Sn2PSe2 (R-3m)

This crystal was modelled from Ti2PSe2 (R-3m; itself a constructed crystal) by replacing Ti by Sn.

Method
VASP relaxed the cell in rev-vdW-DF2, with PBE PAW potentials (P, Se, Sn_d), a 500 eV cutoff, Gaussian smearing of 0.1 eV.

Computing times, on virtual CPUs of a shared AMD EPYC server
Method | k-points | One run
rev-vdW-DF2 (VASP) | 12×12×12 | 2.6 min on 4 CPUs
r2SCAN+D3(BJ) (VASP) | 12×12×12 | 7.3 min on 2 CPUs
HLE17 (VASP) | 12×12×12 | 7.7 min on 2 CPUs
RPA@r2SCAN (VASP) | n/a | 2.6 h on 16 CPUs
One run is the wall time to compute the 5-atom cell from scratch, at fixed geometry with those k-points, plus any analysis of its bands, orbitals and charges, which differs between methods. The RPA's time for a cell covers about twenty starts of its program, on the primitive cell and several k-meshes, which count as one run.

The formation energy's elemental references include orthorhombic P. The density of states is a broadened average over interpolated bands, and can be 20% or more from the value at the Fermi level itself.

Structure
data_Sn2PSe2
_symmetry_space_group_name_H-M 'R-3m'
_symmetry_Int_Tables_number 166
_cell_length_a 3.914
_cell_length_b 3.914
_cell_length_c 27.725
_cell_angle_alpha 90
_cell_angle_beta 90
_cell_angle_gamma 120
loop_
_atom_site_label
_atom_site_fract_x
_atom_site_fract_y
_atom_site_fract_z
P1 0 0 0
Sn1 0 0 0.3918
Se1 0 0 0.2184

Stability
The RPA's numerical error is about 5 meV per atom in a crystal with a clear gap and 15 in one without, or at times three times that, so it doesn't resolve smaller differences. In RPA@r2SCAN (VASP), at the rev-vdW-DF2 geometry and so with some strain energy, this crystal's formation energy from the elements is −0.263 eV/atom.

Properties
Property | rev-vdW-DF2
Formation energy (eV/atom) | −0.246
Volume per atom (Å³) | 24.53
Density of states at E_F (states/eV per atom) | 0.26

It has no band gap in rev-vdW-DF2, and the states at the Fermi level are mainly Se p and Sn s.